Relaxed structures: R-3 Pd20Te7(01-12) on Cmcm LaRh(010)

1 cell of Pd20Te7(01-12) on 6 of LaRh(010), with [01-1-1] along [100]; the film is strained by +3.5% and +1.5% in the plane and −3.2% along its normal. The learned potential PET-MAD placed the film on the substrate, for up to three pairs of terminations. DFT then relaxed up to 6 Å on each side of the interface, with the rest of the substrate held and the rest of the film rigid, and the same atoms of each slab alone.

The interface (24 La, 60 Pd, 24 Rh and 21 Te atoms), relaxed in r2SCAN+rVV10:
129
Lattice="7.9319 0 0 0 12.2935 0 0 0 38.4" pbc="T T F"
La 1.978 1.028 7.274
La 5.944 1.028 7.274
La 1.978 5.126 7.274
La 5.944 5.126 7.274
La 1.978 9.224 7.274
La 5.944 9.224 7.274
Rh 3.954 3.072 7.847
Rh 7.92 3.072 7.847
Rh 3.954 7.17 7.847
Rh 7.92 7.17 7.847
Rh 3.954 11.267 7.847
Rh 7.92 11.267 7.847
Rh -0.001 1.025 9.853
Rh 3.966 1.025 9.853
Rh -0.001 5.122 9.853
Rh 3.966 5.122 9.853
Rh -0.001 9.22 9.853
Rh 3.966 9.22 9.853
La 1.978 3.076 10.376
La 5.944 3.076 10.376
La 1.978 7.174 10.376
La 5.944 7.174 10.376
La 1.978 11.272 10.376
La 5.944 11.272 10.376
La 3.998 5.076 12.846
La 3.984 9.226 12.829
La 7.885 9.271 12.838
La 7.906 5.045 12.859
La 3.985 1.007 12.951
La 7.922 1.039 12.985
Rh 1.997 7.052 13.294
Rh 1.961 11.368 13.431
Rh 1.981 3.033 13.489
Rh 5.937 7.107 13.472
Rh 5.985 3.027 13.623
Rh 5.941 11.461 13.677
Rh 1.961 9.187 14.956
Rh 1.992 5.119 15.349
Rh 5.912 9.297 15.298
Rh 1.996 0.97 15.457
Rh 5.953 5.055 15.622
Rh 6.039 1.084 15.8
La 7.915 7.148 15.831
La 3.989 3.109 16.028
La 3.918 7.096 15.996
La 3.828 11.136 16.157
La 0.167 3.249 16.279
La 0.01 11.298 16.278
Pd 1.683 9.041 17.606
Te 6.089 8.785 17.896
Pd 2.455 1.789 18.003
Pd 1.484 6.209 17.975
Pd 6.418 6.106 18.267
Te 5.09 0.879 18.37
Pd 7.72 1.171 18.424
Pd 6.025 3.453 18.371
Pd 2.004 11.618 18.82
Te 3.797 5.007 18.858
Pd 3.878 7.721 18.908
Pd 4.618 10.61 19.089
Pd 7.44 10.625 19.144
Pd 1.107 3.905 19.256
Pd 0.142 7.907 19.78
Te 2.32 9.404 20.166
Pd 3.858 2.012 20.472
Te 1.244 1.483 20.636
Pd 6.202 0.312 20.776
Pd 2.286 6.324 20.823
Pd 6.961 3.056 20.932
Pd 5.55 7.218 20.96
Te 7.677 5.605 21.203
Pd 4.554 4.601 21.319
Pd 0.823 11.254 21.507
Pd 3.753 11.401 21.55
Te 6.251 10.007 21.692
Pd 1.801 3.732 22.053
Pd 1.706 8.573 22.613
Te 5.277 2.146 22.74
Pd 7.805 1.147 23.015
Te 3.83 6.639 23.043
Pd 2.748 1.257 23.056
Pd 6.958 7.872 23.117
Pd 6.812 4.411 23.519
Pd 4.458 9.293 23.482
Pd 1.299 5.951 23.754
Te 2.357 10.935 23.768
Pd 3.919 4.082 24.002
Pd 7.572 10.697 24.001
Pd 4.942 12.123 24.122
Te 1.206 3.127 24.629
Pd 5.412 6.431 25.128
Pd 6.428 2.182 25.25
Pd 2.777 7.85 25.258
Pd 1.115 0.311 25.503
Te 0.061 7.62 25.487
Pd 3.536 1.851 25.736
Pd 5.892 9.258 25.779
Pd 3.395 10.688 26.135
Pd 7.599 5.002 26.201
Pd 2.541 5.104 26.24
Te 6.518 11.915 26.213
Te 5.075 4.116 26.537
Pd 0.632 2.542 27.168
Pd 0.344 9.697 27.385
Te 4.07 8.384 27.468
Pd 6.53 7.258 27.702
Te 2.643 0.478 27.826
Pd 1.551 7.196 27.778
Pd 5.868 1.76 28.016
Pd 5.52 10.591 28.21
Pd 3.372 3.104 28.283
Pd 0.079 12.269 28.385
Pd 4.118 5.987 28.518
Te 1.203 4.651 28.726
Pd 6.511 4.5 28.774
Pd 2.761 10.239 28.8
Pd 4.199 0.348 29.889
Pd 1.476 1.983 29.884
Te 0.303 9.188 29.97
Pd 7.889 6.594 30.05
Pd 5.568 8.379 30.148
Pd 2.704 7.853 30.277
Te 6.867 1.371 30.496
Pd 4.902 3.08 30.505
Pd 2.825 4.894 30.652
Pd 6.482 11.095 30.675
Pd 1.392 11.566 30.72
Te 5.377 5.763 30.908
Te 3.958 10.283 31.243

The strained slab of R-3 Pd20Te7(01-12) alone (60 Pd and 21 Te atoms), relaxed in r2SCAN+rVV10:
81
Lattice="7.9319 0 0 0 12.2935 0 0 0 26.88" pbc="T T F"
Pd 1.777 9.536 6.7
Te 6.721 8.545 6.928
Te 4.92 0.889 7.345
Pd 2.536 2.55 7.44
Pd 1.022 7.007 7.403
Pd 3.99 7.662 7.456
Pd 7.629 1.699 7.567
Pd 5.434 3.533 7.729
Te 3.298 5.128 7.706
Pd 7.742 10.962 7.838
Pd 2.56 12.014 8.129
Pd 0.631 4.42 8.23
Pd 5.048 10.29 8.214
Pd 6.254 6.186 8.254
Te 2.607 9.382 9.01
Pd 7.801 8.473 9.425
Pd 6.304 0.277 9.577
Te 1.24 1.499 9.584
Pd 3.975 1.925 9.633
Pd 2.275 6.426 9.839
Pd 6.953 3.079 9.996
Pd 4.965 7.925 10.035
Pd 4.568 4.758 10.155
Te 7.677 5.757 10.394
Pd 0.893 11.201 10.426
Pd 3.86 11.385 10.553
Te 6.303 10.193 10.762
Pd 1.824 3.733 10.973
Pd 1.771 8.609 11.572
Te 5.331 2.149 11.809
Pd 7.836 1.144 12.005
Pd 2.779 1.254 12.046
Te 3.862 6.635 12.033
Pd 6.989 7.868 12.107
Pd 6.843 4.407 12.509
Pd 4.49 9.289 12.472
Pd 1.33 5.948 12.744
Te 2.388 10.931 12.758
Pd 3.95 4.079 12.992
Pd 7.603 10.693 12.991
Pd 4.973 12.12 13.112
Te 1.237 3.123 13.619
Pd 5.443 6.428 14.118
Pd 6.459 2.178 14.241
Pd 2.808 7.846 14.248
Pd 1.147 0.307 14.493
Te 0.092 7.616 14.477
Pd 3.567 1.847 14.726
Pd 5.923 9.254 14.769
Pd 3.427 10.684 15.125
Pd 7.63 4.998 15.191
Pd 2.572 5.101 15.23
Te 6.549 11.911 15.203
Te 5.106 4.112 15.527
Pd 0.663 2.538 16.158
Pd 0.375 9.693 16.375
Te 4.102 8.38 16.458
Pd 6.562 7.254 16.692
Te 2.674 0.474 16.816
Pd 1.583 7.192 16.769
Pd 5.9 1.757 17.006
Pd 5.551 10.588 17.2
Pd 3.403 3.101 17.273
Pd 0.11 12.265 17.375
Pd 4.149 5.983 17.509
Te 1.234 4.647 17.716
Pd 6.543 4.496 17.764
Pd 2.793 10.236 17.79
Pd 4.231 0.345 18.88
Pd 1.507 1.98 18.875
Pd 7.92 6.59 19.04
Te 0.335 9.185 18.96
Pd 5.6 8.376 19.138
Pd 2.735 7.849 19.267
Te 6.898 1.368 19.486
Pd 4.934 3.077 19.495
Pd 2.856 4.891 19.642
Pd 6.513 11.091 19.666
Pd 1.423 11.562 19.71
Te 5.408 5.76 19.898
Te 3.99 10.28 20.233

The interface (24 La, 60 Pd, 24 Rh and 21 Te atoms), relaxed in r2SCAN+rVV10:
129
Lattice="7.9319 0 0 0 12.2935 0 0 0 38.4" pbc="T T F"
La 1.978 1.028 7.286
La 5.944 1.028 7.286
La 1.978 5.126 7.286
La 5.944 5.126 7.286
La 1.978 9.224 7.286
La 5.944 9.224 7.286
Rh 3.954 3.072 7.859
Rh 7.92 3.072 7.859
Rh 3.954 7.17 7.859
Rh 7.92 7.17 7.859
Rh 3.954 11.267 7.859
Rh 7.92 11.267 7.859
Rh -0.001 1.025 9.865
Rh 3.966 1.025 9.865
Rh -0.001 5.122 9.865
Rh 3.966 5.122 9.865
Rh -0.001 9.22 9.865
Rh 3.966 9.22 9.865
La 1.978 3.076 10.388
La 5.944 3.076 10.388
La 1.978 7.174 10.388
La 5.944 7.174 10.388
La 1.978 11.272 10.388
La 5.944 11.272 10.388
La 3.922 9.231 12.823
La 3.937 1.071 12.921
La 3.934 5.106 12.915
La 7.92 5.096 12.9
La 0.035 9.228 12.879
La 0.039 1.035 12.981
Rh 1.948 7.149 13.464
Rh 5.919 7.079 13.468
Rh 2.017 11.364 13.544
Rh 5.975 11.376 13.451
Rh 1.951 3.015 13.591
Rh 5.94 3.117 13.59
Rh 5.933 9.226 15.05
Rh 1.935 9.242 15.309
Rh 5.949 1.064 15.368
Rh 1.972 5.13 15.417
Rh 5.823 5.116 15.438
Rh 2.034 0.994 15.685
La 4.058 11.254 16.036
La 3.869 7.342 16.082
La 0.055 3.136 16.241
La 3.835 3.075 16.238
La 7.833 7.054 16.162
La 0.02 11.048 16.248
Pd 6.028 9.005 17.73
Te 6.065 1.028 17.985
Pd 1.742 8.28 17.96
Te 5.488 5.465 18.09
Pd 0.773 0.705 18.212
Pd 2.297 5.473 18.167
Pd 3.406 0.888 18.522
Pd 7.798 4.287 18.813
Te 2.776 10.534 18.872
Pd 7.45 7.055 19.113
Pd 5.027 3.17 19.228
Pd 4.178 7.594 19.22
Pd 0.174 10.233 19.194
Pd 5.358 11.18 19.333
Te 2.003 2.904 19.604
Pd 7.435 1.837 20.405
Te 1.771 6.99 20.421
Pd 6.243 8.891 20.688
Pd 5.674 5.988 20.931
Pd 1.777 12.013 20.867
Pd 4.632 1.112 21.002
Pd 3.265 4.577 21.247
Pd 3.573 9.698 21.163
Te 7.162 11.476 21.379
Pd 0.47 4.778 21.471
Te 5.914 3.553 21.768
Pd 0.92 9.192 21.87
Pd 1.522 2.094 22.282
Te 4.941 7.85 22.689
Te 3.45 0.017 22.988
Pd 7.424 6.819 22.96
Pd 2.367 6.929 23.002
Pd 6.578 1.25 23.063
Pd 4.078 2.671 23.427
Pd 6.432 10.083 23.464
Te 1.977 4.313 23.713
Pd 0.919 11.623 23.699
Pd 7.192 4.075 23.946
Pd 3.538 9.754 23.947
Pd 4.562 5.502 24.067
Te 0.825 8.799 24.574
Pd 5.032 12.104 25.073
Pd 2.397 1.229 25.203
Pd 6.048 7.854 25.196
Te 7.613 0.998 25.432
Pd 0.735 5.983 25.449
Pd 5.512 2.636 25.724
Pd 3.155 7.523 25.681
Pd 3.015 4.066 26.08
Pd 7.219 10.674 26.146
Te 6.138 5.294 26.158
Pd 2.16 10.777 26.185
Te 4.668 9.767 26.412
Pd 0.113 3.18 27.085
Pd 0.295 8.224 27.179
Te 3.692 1.721 27.414
Pd 6.101 0.618 27.647
Pd 1.123 0.64 27.745
Te 2.318 6.154 27.786
Pd 5.519 7.367 27.977
Pd 5.186 3.94 28.154
Pd 3.034 8.798 28.225
Pd 7.681 5.621 28.325
Pd 5.931 10.236 28.582
Te 0.851 10.416 28.616
Pd 2.417 3.615 28.719
Pd 3.536 11.766 28.764
Te 7.69 2.495 29.702
Pd 3.876 5.91 29.858
Pd 1.402 7.413 29.976
Pd 7.402 12.185 30.042
Pd 5.014 1.662 30.078
Pd 2.099 1.373 30.323
Pd 4.657 8.553 30.447
Te 6.657 6.847 30.487
Pd 6.022 4.309 30.695
Pd 0.934 4.722 30.682
Pd 7.483 9.373 30.677
Pd 2.371 10.052 30.654
Te 4.978 11.195 30.945
Te 3.464 3.596 31.254

The strained slab of R-3 Pd20Te7(01-12) alone (60 Pd and 21 Te atoms), relaxed in r2SCAN+rVV10:
81
Lattice="7.9319 0 0 0 12.2935 0 0 0 26.88" pbc="T T F"
Te 6.212 1.668 6.689
Te 4.62 6.428 7.079
Pd 3.664 0.934 7.213
Pd 7.276 7.612 7.293
Pd 2.155 8.177 7.413
Pd 0.762 0.7 7.481
Pd 4.963 9.031 7.576
Te 2.948 10.73 7.577
Pd 7.729 3.702 7.747
Pd 4.756 3.588 7.927
Pd 2.299 5.329 7.995
Pd 0.289 10.209 8.042
Pd 5.716 11.642 8.192
Te 2.125 2.724 8.48
Pd 6.196 5.75 9.108
Pd 6.939 1.609 9.306
Te 0.802 7.078 9.352
Pd 3.741 7.246 9.459
Pd 4.204 1.398 9.821
Pd 6.607 8.709 9.795
Pd 1.919 11.872 9.755
Pd 4.122 10.146 10.065
Pd 0.572 4.588 10.306
Te 7.298 11.374 10.257
Pd 3.514 4.578 10.37
Te 5.945 3.584 10.627
Pd 1.392 9.247 10.845
Pd 1.449 2.011 11.03
Te 4.978 7.763 11.631
Pd 7.477 6.734 11.849
Pd 2.42 6.844 11.89
Te 3.503 12.226 11.877
Pd 6.63 1.165 11.951
Pd 4.131 2.586 12.316
Pd 6.484 9.998 12.353
Te 2.029 4.228 12.602
Pd 0.971 11.538 12.588
Pd 7.244 3.99 12.835
Pd 3.591 9.669 12.836
Pd 4.614 5.417 12.956
Te 0.878 8.714 13.463
Pd 5.084 12.018 13.962
Pd 2.449 1.143 14.092
Pd 6.1 7.769 14.084
Te 7.665 0.913 14.321
Pd 0.787 5.898 14.337
Pd 5.564 2.551 14.613
Pd 3.208 7.438 14.57
Pd 3.068 3.981 14.969
Te 6.19 5.208 15.047
Pd 7.271 10.589 15.035
Pd 2.213 10.691 15.074
Te 4.72 9.682 15.301
Pd 0.165 3.095 15.974
Pd 0.347 8.139 16.067
Te 3.745 1.636 16.302
Pd 6.154 0.533 16.535
Pd 1.176 0.555 16.633
Te 2.371 6.068 16.675
Pd 5.571 7.282 16.866
Pd 5.238 3.855 17.042
Pd 3.087 8.713 17.114
Pd 7.734 5.536 17.213
Pd 5.983 10.151 17.47
Te 0.904 10.331 17.505
Pd 2.469 3.53 17.607
Pd 3.588 11.681 17.652
Te 7.742 2.41 18.591
Pd 3.929 5.825 18.747
Pd 1.454 7.328 18.865
Pd 7.455 12.1 18.931
Pd 5.066 1.577 18.966
Pd 2.151 1.288 19.212
Pd 4.709 8.468 19.336
Te 6.71 6.762 19.376
Pd 2.424 9.967 19.543
Pd 6.075 4.224 19.584
Pd 0.987 4.637 19.57
Pd 7.536 9.288 19.566
Te 5.03 11.11 19.834
Te 3.517 3.511 20.143

The interface (24 La, 60 Pd, 24 Rh and 21 Te atoms), relaxed in r2SCAN+rVV10:
129
Lattice="7.9319 0 0 0 12.2935 0 0 0 38.4" pbc="T T F"
La 1.978 1.028 7.127
La 5.944 1.028 7.127
La 1.978 5.126 7.127
La 5.944 5.126 7.127
La 1.978 9.224 7.127
La 5.944 9.224 7.127
Rh 3.954 3.072 7.7
Rh 7.92 3.072 7.7
Rh 3.954 7.17 7.7
Rh 7.92 7.17 7.7
Rh 3.954 11.267 7.7
Rh 7.92 11.267 7.7
Rh -0.001 1.025 9.705
Rh 3.966 1.025 9.705
Rh -0.001 5.122 9.705
Rh 3.966 5.122 9.705
Rh -0.001 9.22 9.705
Rh 3.966 9.22 9.705
La 1.978 3.076 10.229
La 5.944 3.076 10.229
La 1.978 7.174 10.229
La 5.944 7.174 10.229
La 1.978 11.272 10.229
La 5.944 11.272 10.229
La 0.005 0.98 12.699
La 3.938 1.05 12.655
La 0.058 5.168 12.735
La 3.997 9.232 12.69
La 3.919 5.112 12.81
La 0.04 9.245 12.812
Rh 5.921 3.016 13.169
Rh 5.971 11.154 13.349
Rh 1.962 11.303 13.283
Rh 1.949 3.076 13.398
Rh 6.056 7.408 13.407
Rh 2.043 7.136 13.453
Rh 5.988 5.152 14.812
Rh 5.983 1.038 15.072
Rh 2.009 9.276 15.219
Rh 1.912 0.978 15.268
Rh 2.041 5.074 15.433
Rh 6.216 9.288 15.566
La 3.998 11.369 15.692
La 7.82 3.06 15.795
La 4.2 7.471 15.863
La 3.974 2.787 16.027
La 0.197 7.045 16.148
La 7.839 11.395 16.276
Pd 5.991 5.059 17.488
Pd 5.543 0.858 17.836
Te 3.24 5.255 17.859
Te 2.244 9.711 17.864
Pd 2.707 0.391 17.972
Pd 5.112 10.243 17.994
Pd 0.756 4.379 18.147
Pd 7.56 8.961 18.504
Te 0.391 1.553 18.65
Pd 5.044 7.6 18.583
Pd 2.112 7.361 18.915
Pd 3.115 2.912 19.077
Te 7.36 6.345 19.501
Pd 1.063 11.128 19.855
Pd 4.87 5.221 20.071
Te 6.352 10.888 20.237
Pd 4.252 0.234 20.259
Pd 3.493 9.696 20.3
Pd 7.391 3.407 20.417
Pd 1.949 5.068 20.616
Pd 1.679 1.454 20.933
Te 4.904 2.711 20.987
Pd 0.929 8.447 21.119
Pd 5.976 8.39 21.122
Te 3.464 7.222 21.412
Pd 6.854 0.839 21.617
Pd 6.903 5.712 22.058
Te 2.478 11.514 22.252
Pd 5.03 10.688 22.601
Pd 7.87 10.654 22.633
Te 1.002 3.683 22.655
Pd 4.133 4.872 22.709
Pd 3.978 1.487 23.121
Pd 1.625 6.369 23.084
Pd 6.397 3.027 23.357
Te 7.455 8.011 23.37
Pd 1.085 1.158 23.604
Pd 4.738 7.773 23.604
Pd 2.108 9.199 23.724
Te 6.304 0.203 24.232
Pd 2.578 3.507 24.731
Pd 7.875 4.926 24.86
Pd 3.594 11.551 24.853
Te 5.159 4.696 25.089
Pd 6.213 9.68 25.106
Pd 0.702 11.22 25.338
Pd 3.058 6.334 25.381
Pd 0.562 7.764 25.737
Pd 4.765 2.078 25.804
Pd 7.639 2.18 25.843
Te 3.684 8.991 25.815
Te 2.214 1.183 26.146
Pd 5.809 6.982 26.355
Pd 5.801 11.938 26.852
Te 1.248 5.375 27.092
Pd 3.679 4.361 27.361
Pd 6.603 4.393 27.405
Te 7.855 9.845 27.44
Pd 3.131 11.093 27.636
Pd 0.586 0.153 27.928
Pd 2.933 7.537 27.908
Pd 5.29 9.276 27.927
Pd 3.471 1.728 28.273
Te 6.378 1.844 28.295
Pd 0.107 7.337 28.397
Pd 0.967 3.19 28.562
Te 5.168 6.245 28.962
Pd 1.495 9.615 29.505
Pd 6.894 10.965 29.659
Pd 4.996 3.548 29.765
Pd 2.418 5.338 29.81
Pd 7.386 5.19 30.076
Te 4.214 10.465 30.116
Pd 2.272 12.259 30.119
Pd 5.069 0.681 30.268
Pd 7.853 1.317 30.362
Pd 6.296 8.209 30.351
Pd 3.476 7.979 30.542
Te 2.562 2.607 30.643
Te 0.917 7.319 31.001
Pd 4.816 5.746 31.395

The strained slab of R-3 Pd20Te7(01-12) alone (60 Pd and 21 Te atoms), relaxed in r2SCAN+rVV10:
81
Lattice="7.9319 0 0 0 12.2935 0 0 0 26.88" pbc="T T F"
Te 3.631 5.396 6.532
Te 2.121 9.913 6.901
Pd 6.149 4.151 7.096
Pd 1.11 4.614 7.118
Pd 4.674 10.702 7.069
Pd 2.551 0.25 7.293
Te 0.676 2.066 7.291
Pd 4.951 7.734 7.57
Pd 2.103 7.314 7.709
Te 7.284 6.455 7.827
Pd 7.611 9.059 7.766
Pd 6.066 1.421 7.898
Pd 3.308 3.017 7.898
Pd 4.729 5.375 9.004
Te 6.293 11.028 8.981
Pd 0.99 11.089 9.106
Pd 3.413 9.665 9.261
Pd 4.136 0.272 9.45
Pd 7.451 3.393 9.432
Pd 2.016 5.049 9.613
Pd 1.638 1.573 9.762
Te 4.911 2.849 9.947
Pd 1.015 8.374 10.093
Pd 5.978 8.555 10.061
Te 3.5 7.269 10.333
Pd 7.16 6.016 10.399
Pd 6.931 0.765 10.607
Te 2.482 11.547 11.271
Pd 5.056 10.735 11.525
Te 1.03 3.701 11.592
Pd 4.228 4.944 11.68
Pd 7.863 10.584 11.668
Pd 1.685 6.376 12.021
Pd 4.039 1.494 12.058
Pd 6.458 3.034 12.293
Te 7.516 8.018 12.307
Pd 1.145 1.165 12.541
Pd 4.799 7.779 12.54
Pd 2.169 9.206 12.661
Te 6.364 0.21 13.168
Pd 2.639 3.514 13.667
Pd 0.004 4.933 13.797
Pd 3.655 11.558 13.789
Te 5.22 4.703 14.026
Pd 6.274 9.687 14.042
Pd 3.119 6.341 14.318
Pd 0.762 11.227 14.275
Pd 4.826 2.085 14.74
Pd 0.622 7.771 14.674
Pd 7.699 2.187 14.779
Te 3.745 8.998 14.752
Te 2.274 1.19 15.082
Pd 5.87 6.989 15.292
Pd 5.862 11.945 15.789
Te 1.308 5.382 16.028
Pd 3.74 4.368 16.298
Pd 6.663 4.4 16.342
Te 7.916 9.852 16.376
Pd 3.192 11.1 16.573
Pd 2.994 7.544 16.845
Pd 0.647 0.16 16.865
Pd 5.35 9.283 16.863
Pd 3.531 1.734 17.209
Te 6.439 1.851 17.232
Pd 0.167 7.344 17.334
Pd 1.028 3.197 17.499
Te 5.228 6.252 17.899
Pd 1.556 9.622 18.442
Pd 6.954 10.972 18.595
Pd 5.057 3.555 18.701
Pd 2.479 5.345 18.747
Pd 7.446 5.197 19.012
Te 4.274 10.472 19.052
Pd 2.333 12.266 19.056
Pd 5.13 0.688 19.204
Pd 7.913 1.324 19.298
Pd 6.356 8.216 19.288
Pd 3.536 7.986 19.479
Te 2.623 2.613 19.579
Te 0.977 7.326 19.938
Pd 4.876 5.753 20.332
